Relaxed crystal structures

Cr2InSi (P4/nmm), relaxed in r2SCAN:
{"group": "P4/nmm", "origin": 2, "cell": {"a": 2.949, "c": 15.226}, "sites": [["Cr", "2c", 0.25, 0.25, 0.049], ["Cr", "2c", 0.25, 0.25, 0.8553], ["In", "2c", 0.25, 0.25, 0.4152], ["Si", "2c", 0.25, 0.25, 0.2349]]}

Cr2Si (Pmmn), relaxed in r2SCAN:
{"group": "Pmmn", "origin": 2, "cell": {"a": 3.004, "b": 3.828, "c": 6.433}, "sites": [["Cr", "2a", 0.25, 0.25, 0.1567], ["Cr", "2b", 0.25, 0.75, 0.5096], ["Si", "2a", 0.25, 0.25, 0.7838]]}

Cr2Si (Pmmn), no spin, relaxed in r2SCAN:
{"group": "Pmmn", "origin": 2, "cell": {"a": 2.893, "b": 3.857, "c": 6.297}, "sites": [["Cr", "2a", 0.25, 0.25, 0.16], ["Cr", "2b", 0.25, 0.75, 0.5155], ["Si", "2a", 0.25, 0.25, 0.7865]]}

Cr2InSi (P1), relaxed in r2SCAN:
{"group": "P1", "cell": {"a": 4.476, "b": 4.63, "c": 21.979, "alpha": 89.81, "beta": 86, "gamma": 89.68}, "sites": [["Cr", "1a", 0, 0, 0], ["Cr", "1a", 0.0024, 0.5028, 0.9994], ["Cr", "1a", 0.073, 0.5059, 0.7936], ["Cr", "1a", 0.077, 0.0117, 0.7918], ["Cr", "1a", 0.2167, 0.252, 0.1014], ["Cr", "1a", 0.286, 0.25, 0.8978], ["Cr", "1a", 0.4488, 0.7497, 0.1547], ["Cr", "1a", 0.4846, 0.7524, 0.0513], ["Cr", "1a", 0.5202, 0.7501, 0.9473], ["Cr", "1a", 0.5606, 0.7474, 0.8436], ["Cr", "1a", 0.723, 0.2523, 0.1011], ["Cr", "1a", 0.7925, 0.2494, 0.8976], ["Cr", "1a", 0.9275, 0.5008, 0.2076], ["Cr", "1a", 0.9313, 0.005, 0.2071], ["In", "1a", 0.0524, 0.2472, 0.3259], ["In", "1a", 0.088, 0.7514, 0.509], ["In", "1a", 0.3876, 0.2504, 0.4384], ["In", "1a", 0.4031, 0.7531, 0.6308], ["In", "1a", 0.6487, 0.7492, 0.3658], ["In", "1a", 0.6822, 0.2515, 0.5547], ["In", "1a", 0.9854, 0.2585, 0.6734], ["Si", "1a", 0.0403, 0.7543, 0.8966], ["Si", "1a", 0.3654, 0.7475, 0.262], ["Si", "1a", 0.4357, 0.247, 0.2013], ["Si", "1a", 0.5031, 0.2524, 0.9995], ["Si", "1a", 0.5709, 0.2468, 0.7974], ["Si", "1a", 0.6639, 0.7639, 0.7355], ["Si", "1a", 0.9677, 0.7515, 0.1031]]}

Cr2InSi (Amm2), relaxed in r2SCAN:
{"group": "Amm2", "cell": {"a": 9.329, "b": 5.482, "c": 8.566}, "sites": [["Cr", "4c", 0.2611, 0, 0], ["Cr", "8f", 0.2609, 0.2457, 0.2442], ["In", "2a", 0, 0, 0.1741], ["In", "2a", 0, 0, 0.8224], ["In", "2b", 0.5, 0, 0.8157], ["Si", "2b", 0.5, 0, 0.1686], ["Si", "4c", 0.2563, 0, 0.4966]]}

Cr2Si (Pnma), relaxed in r2SCAN:
{"group": "Pnma", "cell": {"a": 5.284, "b": 3.931, "c": 7.68}, "sites": [["Cr", "4c", 0.0723, 0.25, 0.7169], ["Cr", "4c", 0.1839, 0.25, 0.0591], ["Si", "4c", 0.6985, 0.25, 0.1172]]}

Cr2InSi (P-1), relaxed in r2SCAN:
{"group": "P-1", "cell": {"a": 4.758, "b": 7.042, "c": 38.652, "alpha": 88.94, "beta": 89.41, "gamma": 89.94}, "sites": [["Cr", "2i", 0, 0.2456, 0.0263], ["Cr", "2i", 0.0121, 0.2867, 0.7116], ["Cr", "2i", 0.0125, 0.7603, 0.8697], ["Cr", "2i", 0.0155, 0.2678, 0.8179], ["Cr", "2i", 0.2131, 0.3569, 0.2696], ["Cr", "2i", 0.2244, 0.9955, 0.2377], ["Cr", "2i", 0.232, 0.3527, 0.1972], ["Cr", "2i", 0.2404, 0.8572, 0.1152], ["Cr", "2i", 0.2433, 0.4993, 0.0777], ["Cr", "2i", 0.2467, 0.8667, 0.0402], ["Cr", "2i", 0.2535, 0.3709, 0.9584], ["Cr", "2i", 0.2565, 0.0134, 0.9214], ["Cr", "2i", 0.2595, 0.3813, 0.8839], ["Cr", "2i", 0.2671, 0.8843, 0.8034], ["Cr", "2i", 0.2771, 0.5448, 0.7616], ["Cr", "2i", 0.2897, 0.9082, 0.729], ["Cr", "2i", 0.4834, 0.7309, 0.182], ["Cr", "2i", 0.4894, 0.728, 0.2888], ["Cr", "2i", 0.4898, 0.2394, 0.1303], ["Cr", "2i", 0.4955, 0.2456, 0.0263], ["In", "2i", 0.0274, 0.7018, 0.4246], ["In", "2i", 0.0573, 0.1621, 0.3895], ["In", "2i", 0.2192, 0.0558, 0.3155], ["In", "2i", 0.2253, 0.5688, 0.3514], ["In", "2i", 0.236, 0.8564, 0.5034], ["In", "2i", 0.2571, 0.413, 0.4795], ["In", "2i", 0.2756, 0.1367, 0.6482], ["In", "2i", 0.2804, 0.6181, 0.6835], ["In", "2i", 0.4261, 0.5845, 0.5899], ["In", "2i", 0.4747, 0.0282, 0.5696], ["Si", "2i", 0.2345, 0.0327, 0.1723], ["Si", "2i", 0.2336, 0.6382, 0.2334], ["Si", "2i", 0.2383, 0.535, 0.1403], ["Si", "2i", 0.2433, 0.1443, 0.0782], ["Si", "2i", 0.2487, 0.5479, 0.0154], ["Si", "2i", 0.2513, 0.0496, 0.984], ["Si", "2i", 0.2569, 0.6587, 0.9217], ["Si", "2i", 0.2617, 0.0618, 0.8592], ["Si", "2i", 0.2647, 0.5626, 0.8273], ["Si", "2i", 0.268, 0.1781, 0.7666]]}

Cr5In3Si2 (P-1), relaxed in r2SCAN:
{"group": "P-1", "cell": {"a": 4.826, "b": 7.137, "c": 19.718, "alpha": 86.99, "beta": 85.1, "gamma": 89.82}, "sites": [["Cr", "2i", 0.0164, 0.2561, 0.4507], ["Cr", "2i", 0.1039, 0.2827, 0.2417], ["Cr", "2i", 0.1901, 0.3534, 0.7253], ["Cr", "2i", 0.2012, 0.9954, 0.6605], ["Cr", "2i", 0.2246, 0.3537, 0.5781], ["Cr", "2i", 0.2759, 0.8819, 0.4197], ["Cr", "2i", 0.2994, 0.5396, 0.3403], ["Cr", "2i", 0.3139, 0.9141, 0.2786], ["Cr", "2i", 0.3987, 0.7053, 0.7578], ["Cr", "2i", 0.4827, 0.7449, 0.5489], ["In", "2i", 0.1132, 0.5505, 0.8801], ["In", "2i", 0.1458, 0.0376, 0.8101], ["In", "2i", 0.2256, 0.1086, 0.9586], ["In", "2i", 0.2943, 0.6515, 0.0197], ["In", "2i", 0.3538, 0.6329, 0.1883], ["In", "2i", 0.3829, 0.1541, 0.1187], ["Si", "2i", 0.1953, 0.6334, 0.6497], ["Si", "2i", 0.2396, 0.0408, 0.5319], ["Si", "2i", 0.2591, 0.5519, 0.4684], ["Si", "2i", 0.3053, 0.1819, 0.3499]]}

Cr2InSi (P-1), relaxed in r2SCAN:
{"group": "P-1", "cell": {"a": 4.559, "b": 4.573, "c": 36.491, "alpha": 91.28, "beta": 89.07, "gamma": 89.57}, "sites": [["Cr", "2i", 0.1177, -0.0031, 0.4446], ["Cr", "2i", 0.1133, 0.4896, 0.4442], ["Cr", "2i", 0.1272, -0.0265, 0.3222], ["Cr", "2i", 0.1381, 0.47, 0.3215], ["Cr", "2i", 0.1232, 0.7658, 0.6165], ["Cr", "2i", 0.3755, 0.233, 0.383], ["Cr", "2i", 0.3547, 0.2878, 0.7107], ["Cr", "2i", 0.3767, 0.2514, 0.5159], ["Cr", "2i", 0.3971, 0.2099, 0.2575], ["Cr", "2i", 0.3613, 0.3338, 0.7765], ["Cr", "2i", 0.3695, 0.2704, 0.6473], ["Cr", "2i", 0.3784, 0.2611, 0.584], ["In", "2i", 0.1243, 0.62, 0.8967], ["In", "2i", 0.1177, 0.1315, 0.9628], ["In", "2i", 0.1359, 0.6589, 0.1763], ["In", "2i", 0.3717, 0.8423, 0.8219], ["In", "2i", 0.3798, 0.3716, 0.0376], ["In", "2i", 0.3787, 0.8868, 0.1027], ["Si", "2i", 0.1252, 0.733, 0.3835], ["Si", "2i", 0.1031, 0.7896, 0.7347], ["Si", "2i", 0.1213, 0.7503, 0.5024], ["Si", "2i", 0.1516, 0.7148, 0.2603], ["Si", "2i", 0.3762, 0.7764, 0.6776], ["Si", "2i", 0.4002, 0.7558, 0.5557]]}
